Relaxed crystal structures

Y2PtGe (Amm2), relaxed in r2SCAN:
{"group": "Amm2", "cell": {"a": 4.252, "b": 3.927, "c": 10.855}, "sites": [["Y", "2a", 0, 0, 0.138], ["Y", "2b", 0.5, 0, 0.8601], ["Ge", "2a", 0, 0, 0.4189], ["Pt", "2b", 0.5, 0, 0.5845]]}

Y2PtGeH (Amm2), relaxed in r2SCAN:
{"group": "Amm2", "cell": {"a": 4.175, "b": 3.959, "c": 11.031}, "sites": [["Y", "2a", 0, 0, 0.142], ["Y", "2b", 0.5, 0, 0.8442], ["Ge", "2a", 0, 0, 0.4262], ["Pt", "2b", 0.5, 0, 0.5625], ["H", "2a", 0, 0, 0.7486]]}

La2PtGe (P21/m), relaxed in r2SCAN:
{"group": "P2_1/m", "cell": {"a": 6.085, "b": 4.452, "c": 8.441, "beta": 110.56}, "sites": [["La", "2e", 0.2279, 0.25, 0.4433], ["La", "2e", 0.2273, 0.25, 0.9155], ["Pt", "2e", 0.6613, 0.25, 0.2931], ["Ge", "2e", 0.6678, 0.25, 0.7949]]}

Y16Pt7Ge8 (Pm), relaxed in r2SCAN:
{"group": "Pm", "cell": {"a": 11.591, "b": 8.586, "c": 7.817, "beta": 110.18}, "sites": [["Y", "1a", 0.1096, 0, 0.4406], ["Y", "1a", 0.6287, 0, 0.453], ["Y", "1b", 0.1086, 0.5, 0.4415], ["Y", "1b", 0.6086, 0.5, 0.442], ["Y", "1a", 0.1154, 0, 0.9234], ["Y", "1a", 0.6122, 0, 0.9168], ["Y", "1b", 0.1128, 0.5, 0.9193], ["Y", "1b", 0.6153, 0.5, 0.9192], ["Y", "2c", 0.3914, 0.2553, 0.5661], ["Y", "2c", 0.8941, 0.25, 0.5608], ["Y", "2c", 0.3874, 0.2556, 0.0803], ["Y", "2c", 0.8887, 0.253, 0.0853], ["Pt", "1a", 0.8311, 0, 0.2897], ["Pt", "1b", 0.3302, 0.5, 0.2928], ["Pt", "1b", 0.828, 0.5, 0.2919], ["Pt", "2c", 0.1714, 0.2493, 0.7114], ["Pt", "2c", 0.6723, 0.2502, 0.7119], ["Ge", "1a", 0.3377, 0, 0.7965], ["Ge", "1a", 0.841, 0, 0.8021], ["Ge", "1b", 0.339, 0.5, 0.7968], ["Ge", "1b", 0.8369, 0.5, 0.792], ["Ge", "2c", 0.1672, 0.2502, 0.2101], ["Ge", "2c", 0.6629, 0.2496, 0.2069]]}

Y16Pt7Ge8 (Pm), relaxed in PBEsol:
{"group": "Pm", "cell": {"a": 11.479, "b": 8.49, "c": 7.742, "beta": 110.42}, "sites": [["Y", "1a", 0.1096, 0, 0.4406], ["Y", "1a", 0.6264, 0, 0.4531], ["Y", "1b", 0.1069, 0.5, 0.4412], ["Y", "1b", 0.6073, 0.5, 0.4415], ["Y", "1a", 0.1165, 0, 0.9257], ["Y", "1a", 0.6113, 0, 0.9174], ["Y", "1b", 0.1122, 0.5, 0.92], ["Y", "1b", 0.6145, 0.5, 0.9193], ["Y", "2c", 0.3921, 0.2548, 0.5682], ["Y", "2c", 0.8954, 0.2485, 0.5639], ["Y", "2c", 0.3877, 0.2553, 0.0825], ["Y", "2c", 0.8892, 0.2533, 0.0868], ["Pt", "1a", 0.8287, 0, 0.2897], ["Pt", "1b", 0.3281, 0.5, 0.294], ["Pt", "1b", 0.825, 0.5, 0.2932], ["Pt", "2c", 0.174, 0.2491, 0.713], ["Pt", "2c", 0.6742, 0.2499, 0.7136], ["Ge", "1a", 0.3381, 0, 0.7982], ["Ge", "1a", 0.8409, 0, 0.8036], ["Ge", "1b", 0.3381, 0.5, 0.7977], ["Ge", "1b", 0.8364, 0.5, 0.7913], ["Ge", "2c", 0.1666, 0.2512, 0.2114], ["Ge", "2c", 0.6632, 0.2492, 0.2089]]}

Sc16Pt7Ge8 (Pm), relaxed in r2SCAN:
{"group": "Pm", "cell": {"a": 10.887, "b": 8.307, "c": 7.143, "beta": 109.93}, "sites": [["Sc", "1a", 0.1096, 0, 0.4406], ["Sc", "1a", 0.6349, 0, 0.4592], ["Sc", "1b", 0.1056, 0.5, 0.4509], ["Sc", "1b", 0.6036, 0.5, 0.4477], ["Sc", "1a", 0.1235, 0, 0.9371], ["Sc", "1a", 0.6135, 0, 0.9185], ["Sc", "1b", 0.1179, 0.5, 0.9246], ["Sc", "1b", 0.6207, 0.5, 0.9263], ["Sc", "2c", 0.4016, 0.2487, 0.5728], ["Sc", "2c", 0.9041, 0.2354, 0.5708], ["Sc", "2c", 0.3909, 0.2587, 0.0873], ["Sc", "2c", 0.8936, 0.2682, 0.0948], ["Pt", "1a", 0.8352, 0, 0.2807], ["Pt", "1b", 0.3334, 0.5, 0.3055], ["Pt", "1b", 0.8311, 0.5, 0.3191], ["Pt", "2c", 0.1776, 0.248, 0.7158], ["Pt", "2c", 0.6787, 0.2493, 0.7179], ["Ge", "1a", 0.3457, 0, 0.8075], ["Ge", "1a", 0.8524, 0, 0.8358], ["Ge", "1b", 0.348, 0.5, 0.7955], ["Ge", "1b", 0.8455, 0.5, 0.7768], ["Ge", "2c", 0.1676, 0.2508, 0.2198], ["Ge", "2c", 0.6619, 0.2496, 0.2118]]}

Sc16Pt7Ge8 (P1), relaxed in r2SCAN:
{"group": "P1", "cell": {"a": 10.897, "b": 8.348, "c": 7.012, "alpha": 89.98, "beta": 109.09, "gamma": 89.39}, "sites": [["Sc", "1a", 0.1096, 0.007, 0.4406], ["Sc", "1a", 0.636, 0.0145, 0.4581], ["Sc", "1a", 0.1034, 0.4686, 0.4527], ["Sc", "1a", 0.6015, 0.4654, 0.4494], ["Sc", "1a", 0.1216, 0.967, 0.9406], ["Sc", "1a", 0.6105, 0.9659, 0.9216], ["Sc", "1a", 0.1174, 0.508, 0.9274], ["Sc", "1a", 0.6198, 0.5109, 0.9297], ["Sc", "1a", 0.3975, 0.2282, 0.5767], ["Sc", "1a", 0.4068, 0.7442, 0.5644], ["Sc", "1a", 0.8997, 0.2225, 0.5812], ["Sc", "1a", 0.9083, 0.7583, 0.5658], ["Sc", "1a", 0.395, 0.2469, 0.0891], ["Sc", "1a", 0.3867, 0.7198, 0.0793], ["Sc", "1a", 0.8972, 0.262, 0.0943], ["Sc", "1a", 0.8898, 0.7174, 0.0924], ["Pt", "1a", 0.8363, -0.0061, 0.2763], ["Pt", "1a", 0.3325, 0.4849, 0.3128], ["Pt", "1a", 0.8306, 0.4889, 0.3264], ["Pt", "1a", 0.1722, 0.2333, 0.743], ["Pt", "1a", 0.1756, 0.7394, 0.6903], ["Pt", "1a", 0.6752, 0.2378, 0.7474], ["Pt", "1a", 0.6745, 0.7403, 0.6872], ["Ge", "1a", 0.3433, -0.0167, 0.8086], ["Ge", "1a", 0.8505, -0.0159, 0.8423], ["Ge", "1a", 0.3463, 0.4884, 0.7822], ["Ge", "1a", 0.8438, 0.4925, 0.7716], ["Ge", "1a", 0.1664, 0.2393, 0.1888], ["Ge", "1a", 0.165, 0.7344, 0.2494], ["Ge", "1a", 0.6619, 0.2414, 0.1768], ["Ge", "1a", 0.6587, 0.7402, 0.2484]]}

Lu16Pt7Ge8 (Pm), relaxed in r2SCAN:
{"group": "Pm", "cell": {"a": 11.287, "b": 8.463, "c": 7.58, "beta": 110.4}, "sites": [["Lu", "1a", 0.1096, 0, 0.4406], ["Lu", "1a", 0.6288, 0, 0.4532], ["Lu", "1b", 0.1083, 0.5, 0.4422], ["Lu", "1b", 0.6081, 0.5, 0.4425], ["Lu", "1a", 0.1182, 0, 0.9252], ["Lu", "1a", 0.6144, 0, 0.917], ["Lu", "1b", 0.1152, 0.5, 0.92], ["Lu", "1b", 0.6178, 0.5, 0.9196], ["Lu", "2c", 0.3964, 0.2544, 0.5688], ["Lu", "2c", 0.8984, 0.2483, 0.563], ["Lu", "2c", 0.3891, 0.2551, 0.0832], ["Lu", "2c", 0.8916, 0.2546, 0.0882], ["Pt", "1a", 0.8334, 0, 0.2892], ["Pt", "1b", 0.3329, 0.5, 0.295], ["Pt", "1b", 0.8301, 0.5, 0.2949], ["Pt", "2c", 0.1736, 0.2491, 0.7127], ["Pt", "2c", 0.6741, 0.25, 0.713], ["Ge", "1a", 0.3424, 0, 0.7998], ["Ge", "1a", 0.8457, 0, 0.8062], ["Ge", "1b", 0.3437, 0.5, 0.7989], ["Ge", "1b", 0.8416, 0.5, 0.7919], ["Ge", "2c", 0.1682, 0.2484, 0.2121], ["Ge", "2c", 0.6625, 0.2493, 0.207]]}

Lu2PtGe (P21/m), relaxed in r2SCAN:
{"group": "P2_1/m", "cell": {"a": 5.646, "b": 4.245, "c": 7.575, "beta": 110.45}, "sites": [["Lu", "2e", 0.2121, 0.25, 0.4408], ["Lu", "2e", 0.2267, 0.25, 0.9147], ["Pt", "2e", 0.6543, 0.25, 0.2897], ["Ge", "2e", 0.6797, 0.25, 0.794]]}

Sc16Pt7Ge8 (Pm), relaxed in r2SCAN:
{"group": "Pm", "cell": {"a": 10.872, "b": 4.165, "c": 14.293, "beta": 110.2}, "sites": [["Sc", "1a", 0.1022, 0, 0.22], ["Sc", "1a", 0.617, 0, 0.227], ["Sc", "1a", 0.1008, 0, 0.7276], ["Sc", "1a", 0.6007, 0, 0.7255], ["Sc", "1a", 0.1129, 0, 0.4614], ["Sc", "1a", 0.6103, 0, 0.4617], ["Sc", "1a", 0.1121, 0, 0.9681], ["Sc", "1a", 0.6101, 0, 0.9619], ["Sc", "1b", 0.3956, 0.5, 0.2884], ["Sc", "1b", 0.8975, 0.5, 0.2847], ["Sc", "1b", 0.3939, 0.5, 0.7866], ["Sc", "1b", 0.8945, 0.5, 0.7853], ["Sc", "1b", 0.3847, 0.5, 0.0472], ["Sc", "1b", 0.8911, 0.5, 0.048], ["Sc", "1b", 0.3831, 0.5, 0.5475], ["Sc", "1b", 0.8842, 0.5, 0.5482], ["Pt", "1a", 0.8269, 0, 0.148], ["Pt", "1a", 0.3234, 0, 0.6514], ["Pt", "1a", 0.8228, 0, 0.6514], ["Pt", "1b", 0.171, 0.5, 0.3551], ["Pt", "1b", 0.6702, 0.5, 0.3585], ["Pt", "1b", 0.1706, 0.5, 0.8621], ["Pt", "1b", 0.6723, 0.5, 0.8606], ["Ge", "1a", 0.3398, 0, 0.3966], ["Ge", "1a", 0.842, 0, 0.4028], ["Ge", "1a", 0.34, 0, 0.9106], ["Ge", "1a", 0.8401, 0, 0.9018], ["Ge", "1b", 0.1666, 0.5, 0.1115], ["Ge", "1b", 0.6564, 0.5, 0.1056], ["Ge", "1b", 0.1562, 0.5, 0.61], ["Ge", "1b", 0.6544, 0.5, 0.6072]]}

Sc16Pt7Ge8 (P1), relaxed in r2SCAN:
{"group": "P1", "cell": {"a": 10.796, "b": 8.255, "c": 7.302, "alpha": 89.89, "beta": 110.48, "gamma": 90.67}, "sites": [["Sc", "1a", 0.1096, 0.007, 0.4406], ["Sc", "1a", 0.617, 0.0025, 0.4455], ["Sc", "1a", 0.1051, 0.5099, 0.4485], ["Sc", "1a", 0.6003, 0.504, 0.4406], ["Sc", "1a", 0.1185, 1.0029, 0.912], ["Sc", "1a", 0.6134, 1.0101, 0.9145], ["Sc", "1a", 0.1172, 0.5114, 0.9118], ["Sc", "1a", 0.6156, 0.5017, 0.9153], ["Sc", "1a", 0.3904, 0.2523, 0.5563], ["Sc", "1a", 0.4006, 0.7602, 0.5705], ["Sc", "1a", 0.9019, 0.2489, 0.5616], ["Sc", "1a", 0.8964, 0.7658, 0.559], ["Sc", "1a", 0.3801, 0.2604, 0.0799], ["Sc", "1a", 0.3891, 0.75, 0.074], ["Sc", "1a", 0.887, 0.272, 0.0858], ["Sc", "1a", 0.891, 0.748, 0.0879], ["Pt", "1a", 0.8325, 1.009, 0.2791], ["Pt", "1a", 0.3187, 0.502, 0.2894], ["Pt", "1a", 0.8287, 0.5067, 0.3003], ["Pt", "1a", 0.1728, 0.2555, 0.7081], ["Pt", "1a", 0.1753, 0.7585, 0.707], ["Pt", "1a", 0.6731, 0.2556, 0.7042], ["Pt", "1a", 0.6749, 0.7559, 0.7115], ["Ge", "1a", 0.3439, 1.0075, 0.7956], ["Ge", "1a", 0.8476, 1.0086, 0.8147], ["Ge", "1a", 0.3439, 0.5047, 0.7861], ["Ge", "1a", 0.8438, 0.5074, 0.7823], ["Ge", "1a", 0.3297, 1.0003, 0.2857], ["Ge", "1a", 0.1659, 0.7567, 0.2105], ["Ge", "1a", 0.6578, 0.2555, 0.208], ["Ge", "1a", 0.6596, 0.7556, 0.2033]]}
